Relaxed surfaces of TiB2 (P6/mmm)

Miller indices refer to the conventional cell with roughly a = 3.0 Å, c = 3.2 Å. A slab's termination, or an adsorbate's site, needn't be the most stable one. Unless it was free, the lattice is the bulk crystal's, which may come from another functional.

A (11-20) slab (20 B and 10 Ti atoms), relaxed in PBEsol:
30
Lattice="3.1846 0 0 0 5.2263 0 0 0 28.2783" pbc="T T F"
Ti 0 0 7.34
B 1.592 1.771 7.375
B 1.592 3.456 7.375
B 1.592 0.867 8.832
Ti 0 2.613 8.838
B 1.592 4.36 8.832
Ti 0 0 10.37
B 1.592 1.739 10.359
B 1.592 3.488 10.359
B 1.592 0.873 11.872
Ti 0 2.613 11.887
B 1.592 4.354 11.872
Ti 0 0 13.388
B 1.592 1.74 13.384
B 1.592 3.486 13.384
B 1.592 0.873 14.895
Ti 0 2.613 14.89
B 1.592 4.354 14.895
Ti 0 0 16.391
B 1.592 1.741 16.406
B 1.592 3.486 16.406
B 1.592 0.874 17.919
Ti 0 2.613 17.908
B 1.592 4.352 17.919
Ti 0 0 19.44
B 1.592 1.746 19.446
B 1.592 3.48 19.446
B 1.592 0.843 20.904
Ti 0 2.613 20.939
B 1.592 4.384 20.904

A (11-22) slab (40 B and 20 Ti atoms), relaxed in PBEsol:
60
Lattice="4.3871 0 0 0 10.4526 0 0 0 25.6517" pbc="T T F"
Ti 4.384 0 7.426
B 2.292 0.825 7.454
B 2.292 9.628 7.454
B 1.167 1.773 8.359
B 1.167 8.679 8.359
Ti 3.324 2.586 8.473
B 1.209 3.465 8.536
B 1.209 6.988 8.536
Ti 3.324 7.866 8.473
B 0.119 0.874 9.53
B 0.112 4.353 9.451
Ti 2.28 5.226 9.525
B 0.112 6.1 9.451
B 0.119 9.579 9.53
Ti 2.303 0 9.596
B 3.462 1.75 10.629
B 3.465 3.492 10.606
B 3.465 6.961 10.606
B 3.462 8.703 10.629
Ti 1.264 2.598 10.66
Ti 1.264 7.855 10.66
Ti 0.227 0 11.736
B 2.432 0.872 11.74
B 2.423 4.358 11.709
Ti 0.229 5.226 11.72
B 2.423 6.095 11.709
B 2.432 9.58 11.74
B 1.392 1.753 12.826
Ti 3.586 2.615 12.826
B 1.392 3.493 12.826
B 1.392 6.959 12.826
Ti 3.586 7.838 12.826
B 1.392 8.699 12.826
Ti 2.558 0 13.916
B 0.353 0.872 13.912
B 0.361 4.358 13.943
Ti 2.555 5.226 13.931
B 0.361 6.095 13.943
B 0.353 9.58 13.912
B 3.71 1.75 15.023
Ti 1.52 2.598 14.991
B 3.707 3.492 15.046
B 3.707 6.961 15.046
Ti 1.52 7.855 14.991
B 3.71 8.703 15.023
Ti 0.481 0 16.055
B 2.665 0.874 16.122
Ti 0.504 5.226 16.127
B 2.665 9.579 16.122
B 2.673 4.353 16.201
B 2.673 6.1 16.201
B 1.575 3.465 17.116
B 1.575 6.988 17.116
Ti 3.847 2.586 17.179
Ti 3.847 7.866 17.179
B 1.617 1.773 17.293
B 1.617 8.679 17.293
Ti 2.787 0 18.226
B 0.493 0.825 18.198
B 0.493 9.628 18.198

A (21-31) slab (22 B and 11 Ti atoms), relaxed in PBEsol:
33
Lattice="4.3871 0 0 -0.8013 6.0674 0 0 0 24.4479" pbc="T T F"
B 1.468 5.606 7.513
Ti 2.314 1.986 7.597
B 2.388 4.293 7.68
B 0.152 1.655 8.301
B 1.151 0.256 8.524
Ti 0.226 3.929 8.452
B 2.434 3.563 9.236
Ti 2.569 5.934 9.395
B 3.482 2.207 9.548
B 0.352 5.552 10.157
Ti 1.283 1.825 10.341
B 1.385 4.186 10.488
B 3.474 1.467 11.13
Ti 3.582 3.82 11.287
B 0.121 0.097 11.429
B 1.391 3.443 12.068
Ti 1.51 5.793 12.224
B 2.431 2.076 12.38
B -0.686 5.422 13.019
Ti 0.24 1.699 13.161
B 0.348 4.052 13.318
B 2.437 1.333 13.96
Ti 2.539 3.695 14.107
B 2.669 6.034 14.291
B 0.34 3.312 14.9
Ti 0.452 5.653 15.053
B 1.388 1.956 15.212
B 2.671 5.263 15.924
Ti 3.596 1.59 15.996
B 3.67 3.865 16.147
B 1.434 1.226 16.768
Ti 1.508 3.533 16.851
B 1.552 5.981 16.935

A (21-32) slab (52 B and 26 Ti atoms), relaxed in PBEsol:
78
Lattice="6.8235 0 0 0.3039 8.7689 0 0 0 25.6112" pbc="T T F"
Ti 7.084 8.761 7.475
B 5.126 7.736 7.713
B 4.962 3.185 7.78
B 6.185 2.153 7.928
B 6.397 6.714 7.988
Ti 4.159 1.085 8.23
Ti 4.321 5.513 8.24
B 2.051 0.049 8.474
B 2.287 4.511 8.539
B 3.527 3.356 8.62
B 3.69 7.726 8.654
Ti 1.473 2.246 9.015
Ti 1.622 6.636 9.033
B 6.23 1.159 9.324
B 6.393 5.567 9.25
B 0.918 4.475 9.529
B 0.747 0.086 9.6
Ti 5.655 3.389 9.867
Ti 5.782 7.778 9.939
B 3.553 2.303 10.11
B 3.712 6.687 10.124
B 4.883 1.218 10.43
B 5.055 5.605 10.411
Ti 2.816 0.124 10.706
Ti 2.987 4.515 10.724
B 0.903 3.441 10.959
B 1.044 7.81 10.995
B 2.226 2.348 11.24
B 2.38 6.724 11.256
Ti 0.302 5.648 11.538
Ti 0.151 1.266 11.551
B 4.893 0.187 11.838
B 5.057 4.575 11.825
B 6.389 3.486 12.088
B 6.535 7.867 12.124
Ti 4.301 2.397 12.393
Ti 4.454 6.78 12.398
B 2.232 1.317 12.661
B 2.382 5.701 12.674
B 3.715 4.615 12.937
B 3.561 0.23 12.95
Ti 1.643 3.535 13.213
Ti 1.796 7.919 13.218
B 6.386 2.449 13.487
B 6.532 6.83 13.524
B 0.9 1.36 13.773
B 1.04 5.741 13.786
Ti 5.643 0.281 14.061
Ti 5.795 4.668 14.073
B 3.717 3.591 14.355
B 3.871 7.967 14.371
B 5.053 2.506 14.616
B 5.194 6.875 14.653
Ti 2.978 1.423 14.905
Ti 3.11 5.801 14.887
B 0.91 0.329 15.182
B 1.042 4.711 15.2
B 2.385 3.629 15.487
B 2.544 8.013 15.501
Ti 0.315 2.538 15.672
Ti 0.442 6.927 15.744
B 5.047 1.461 16.011
B 5.179 5.84 16.082
B 6.387 0.388 16.287
B 6.528 4.749 16.361
Ti 4.475 3.68 16.578
Ti 4.624 8.07 16.596
B 2.407 2.59 16.957
B 2.57 6.96 16.991
B 3.743 1.498 17.137
B 3.81 5.805 17.072
Ti 1.634 0.462 17.381
Ti 1.776 4.802 17.371
B 6.523 3.602 17.623
B 6.735 8.162 17.683
B 1.135 7.131 17.831
B 0.971 2.58 17.898
Ti 5.837 1.555 18.136

A (30-32) slab (56 B and 28 Ti atoms), relaxed in PBEsol:
84
Lattice="3.0174 0 0 0 21.7797 0 0 0 25.3985" pbc="T T F"
B 1.509 11.924 7.427
Ti 0 13.554 7.445
B 1.509 0.832 7.54
B 0 0.548 7.991
B 0 11.406 8.029
Ti 1.509 20.413 8.134
B 0 7.918 8.21
Ti 1.509 9.595 8.172
B 0 18.734 8.165
B 1.509 7.388 8.798
B 1.509 14.642 8.844
B 1.509 18.235 8.763
Ti 0 5.572 8.944
Ti 0 16.453 8.902
B 1.509 3.883 8.964
Ti 1.509 1.571 9.641
B 0 3.396 9.594
B 0 10.591 9.634
B 0 14.222 9.616
B 0 21.497 9.589
Ti 1.509 12.421 9.672
B 1.509 6.563 10.407
B 1.509 10.181 10.411
B 1.509 17.445 10.373
Ti 0 19.251 10.409
B 1.509 21.075 10.365
Ti 0 8.376 10.458
Ti 1.509 15.208 11.141
B 0 17.021 11.132
B 0 2.543 11.167
Ti 1.509 4.338 11.226
B 0 6.145 11.185
B 0 13.406 11.179
Ti 0 0.289 11.903
B 1.509 2.108 11.927
Ti 0 11.169 11.944
B 1.509 12.985 11.936
B 1.509 20.255 11.91
B 1.509 9.367 11.963
B 0 5.324 12.732
Ti 1.509 7.135 12.724
B 0 8.947 12.72
B 0 16.198 12.679
Ti 1.509 18.01 12.674
B 0 19.821 12.667
B 1.509 15.778 13.436
B 1.509 1.258 13.472
Ti 0 3.076 13.495
B 1.509 4.89 13.488
B 1.509 12.16 13.463
Ti 0 13.976 13.454
B 0 0.822 14.232
B 0 11.739 14.219
B 0 19 14.213
Ti 1.509 20.806 14.173
B 0 8.124 14.266
Ti 1.509 9.937 14.258
Ti 0 16.769 14.941
B 1.509 4.07 15.033
Ti 0 5.894 14.99
B 1.509 7.7 15.026
B 1.509 14.964 14.988
B 1.509 18.582 14.991
Ti 1.509 12.724 15.726
Ti 1.509 1.794 15.758
B 0 3.648 15.809
B 0 10.923 15.783
B 0 14.553 15.764
B 0 21.749 15.805
B 1.509 21.262 16.434
Ti 0 8.692 16.497
Ti 0 19.573 16.454
B 1.509 6.91 16.635
B 1.509 10.503 16.555
B 1.509 17.757 16.6
B 0 6.411 17.233
Ti 1.509 15.55 17.226
B 0 17.227 17.188
Ti 1.509 4.732 17.265
B 0 2.817 17.407
B 0 13.739 17.369
B 1.509 2.533 17.858
Ti 0 11.59 17.953
B 1.509 13.221 17.971

A (20-23) slab (52 B and 26 Ti atoms), relaxed in PBEsol:
78
Lattice="3.0174 0 0 0 20.2013 0 0 0 25.4105" pbc="T T F"
Ti 0 0.042 7.466
B 0 2.388 7.583
B 1.509 12.592 7.7
B 1.509 1.699 7.936
B 0 11.883 8.101
Ti 1.509 3.991 8.208
Ti 0 14.114 8.181
B 1.509 6.445 8.411
B 0 16.552 8.392
B 0 5.736 8.75
B 1.509 15.86 8.756
Ti 0 8.032 9.01
Ti 1.509 18.168 9.02
B 1.509 0.324 9.126
B 0 10.434 9.084
B 1.509 9.738 9.59
B 0 19.838 9.672
Ti 0 1.992 9.846
B 0 4.363 9.929
Ti 1.509 12.076 9.853
B 1.509 14.482 9.931
B 1.509 3.68 10.492
B 0 13.798 10.495
Ti 1.509 6.026 10.663
B 1.509 8.403 10.747
Ti 0 16.14 10.667
B 0 18.492 10.791
B 0 7.717 11.309
B 1.509 17.816 11.331
Ti 0 10.073 11.451
Ti 1.509 20.174 11.463
B 1.509 2.337 11.617
B 0 12.439 11.612
B 0 1.655 12.152
B 1.509 11.759 12.156
Ti 0 4.015 12.291
Ti 1.509 14.118 12.302
B 0 6.375 12.432
B 1.509 16.475 12.442
B 1.509 5.695 12.968
B 0 15.794 12.978
Ti 1.509 8.052 13.109
Ti 0 18.154 13.12
B 0 0.313 13.259
B 1.509 10.41 13.254
B 0 9.73 13.798
B 1.509 19.832 13.793
Ti 1.509 1.995 13.948
Ti 0 12.096 13.96
B 1.509 4.353 14.079
B 0 14.452 14.102
B 0 3.677 14.62
Ti 0 6.029 14.744
B 1.509 13.766 14.663
Ti 1.509 16.143 14.748
B 0 8.371 14.915
B 1.509 18.489 14.919
B 1.509 7.688 15.479
B 0 17.806 15.481
Ti 1.509 10.093 15.558
Ti 0 20.177 15.565
B 0 2.331 15.739
B 1.509 12.431 15.82
B 1.509 1.644 16.285
B 0 11.735 16.327
Ti 1.509 4.001 16.391
Ti 0 14.137 16.401
B 1.509 6.309 16.655
B 0 16.433 16.66
B 0 5.618 17.018
B 1.509 15.724 17
Ti 0 8.056 17.23
Ti 1.509 18.178 17.203
B 0 10.286 17.31
B 1.509 0.269 17.475
B 1.509 9.578 17.711
B 0 19.781 17.828
Ti 0 1.926 17.945

A (20-23) slab (26 B and 13 Ti atoms), relaxed in PBEsol with the first 15 atoms held:
39
Lattice="3.0174 0 0 1.5087 10.1007 0 0 0 25.2732" pbc="T T F"
Ti 1.509 6.044 10.646
B 1.509 8.401 10.783
B 3.017 7.724 11.332
Ti 3.017 10.081 11.469
B 1.509 2.336 11.607
B 3.017 1.66 12.156
Ti 3.017 4.016 12.293
B 3.017 6.372 12.431
B 1.509 5.696 12.98
Ti 1.509 8.052 13.117
B 3.017 0.308 13.255
B 3.017 9.733 13.804
Ti 1.509 1.988 13.941
B 1.509 4.344 14.078
B 3.017 3.668 14.628
Ti 3.017 0.044 7.463
B 3.017 2.39 7.575
B 1.509 1.704 7.933
Ti 1.509 3.998 8.198
B 1.509 6.446 8.368
B 3.017 5.747 8.719
Ti 3.017 8.065 9.015
B 1.509 0.329 9.123
B 1.509 9.745 9.67
Ti 3.017 1.996 9.842
B 3.017 4.375 9.913
B 1.509 3.692 10.484
Ti 3.017 6.037 14.736
B 3.017 8.376 14.913
B 1.509 7.694 15.47
Ti 1.509 10.092 15.558
B 3.017 2.33 15.8
B 1.509 1.633 16.309
Ti 1.509 4.022 16.379
B 1.509 6.311 16.627
B 3.017 5.603 16.973
Ti 3.017 8.053 17.225
B 1.509 0.183 17.303
B 1.509 9.576 17.708

A (10-14) slab (56 B and 28 Ti atoms), relaxed in PBEsol:
84
Lattice="3.0174 0 0 0 21.8539 0 0 0 25.3622" pbc="T T F"
Ti 0 0.013 7.469
B 1.509 4.668 7.808
B 1.509 15.598 7.788
B 0 3.866 7.922
B 0 14.791 7.928
Ti 1.509 19.439 8.133
Ti 1.509 8.402 8.23
B 0 2.169 8.326
B 0 13.076 8.387
B 1.509 1.338 8.566
B 1.509 12.229 8.628
Ti 0 5.91 8.899
Ti 0 16.83 8.862
B 1.509 10.553 9.073
B 1.509 21.519 9.127
B 0 9.73 9.316
B 0 20.666 9.37
Ti 1.509 14.315 9.616
Ti 1.509 3.417 9.674
B 0 18.981 9.835
B 0 8.061 9.892
B 1.509 7.219 10.144
B 1.509 18.152 10.1
Ti 0 0.941 10.397
Ti 0 11.844 10.362
B 1.509 16.483 10.633
B 1.509 5.554 10.677
B 0 4.724 10.926
B 0 15.651 10.886
Ti 1.509 20.282 11.146
Ti 1.509 9.354 11.155
B 0 3.057 11.435
B 0 13.979 11.398
B 1.509 13.145 11.644
B 1.509 2.224 11.685
Ti 0 6.861 11.935
Ti 0 17.794 11.895
B 1.509 0.557 12.184
B 1.509 11.48 12.156
B 0 10.648 12.415
B 0 21.578 12.43
Ti 1.509 4.358 12.703
Ti 1.509 15.28 12.659
B 0 8.99 12.948
B 0 19.914 12.932
B 1.509 8.159 13.206
B 1.509 19.082 13.178
Ti 0 12.778 13.428
Ti 0 1.845 13.467
B 1.509 6.494 13.718
B 1.509 17.414 13.677
B 0 16.582 13.927
B 0 5.66 13.965
Ti 1.509 10.285 14.207
Ti 1.509 21.211 14.217
B 0 14.915 14.436
B 0 3.988 14.476
B 1.509 3.156 14.729
B 1.509 14.085 14.685
Ti 0 7.795 15.001
Ti 0 18.698 14.965
B 1.509 12.419 15.218
B 1.509 1.487 15.262
B 0 0.658 15.527
B 0 11.578 15.47
Ti 1.509 5.324 15.747
Ti 1.509 16.222 15.689
B 0 9.909 16.046
B 0 20.827 15.993
B 1.509 19.974 16.235
B 1.509 9.086 16.289
Ti 0 2.808 16.5
Ti 0 13.729 16.464
B 1.509 7.409 16.734
B 1.509 18.301 16.796
B 0 6.563 16.976
B 0 17.47 17.036
Ti 1.509 11.237 17.132
Ti 1.509 0.2 17.23
B 0 4.848 17.434
B 0 15.773 17.44
B 1.509 4.041 17.574
B 1.509 14.971 17.554
Ti 0 19.626 17.893

A (10-13) slab (22 B and 11 Ti atoms), relaxed in PBEsol:
33
Lattice="3.0174 0 0 1.5087 8.4616 0 0 0 24.8626" pbc="T T F"
B 3.017 8.294 7.529
Ti 1.509 3.622 7.619
B 1.509 7.506 7.714
B 1.509 5.843 8.268
Ti 3.017 1.175 8.5
B 3.017 5.036 8.585
B 3.017 3.418 9.301
Ti 3.017 7.219 9.495
B 1.509 2.599 9.624
B 1.509 0.985 10.304
Ti 1.509 4.817 10.45
B 3.017 0.181 10.627
B 1.509 7.026 11.284
Ti 3.017 2.401 11.445
B 3.017 6.219 11.607
B 3.017 4.609 12.272
Ti 3.017 8.438 12.431
B 1.509 3.804 12.591
B 1.509 2.194 13.256
Ti 1.509 6.013 13.418
B 3.017 1.388 13.579
B 1.509 8.233 14.236
Ti 3.017 3.596 14.412
B 3.017 7.429 14.559
B 3.017 5.815 15.239
Ti 1.509 1.194 15.367
B 1.509 4.995 15.562
B 1.509 3.378 16.277
Ti 1.509 7.238 16.363
B 3.017 2.57 16.595
B 3.017 0.908 17.148
Ti 3.017 4.792 17.243
B 1.509 0.12 17.333
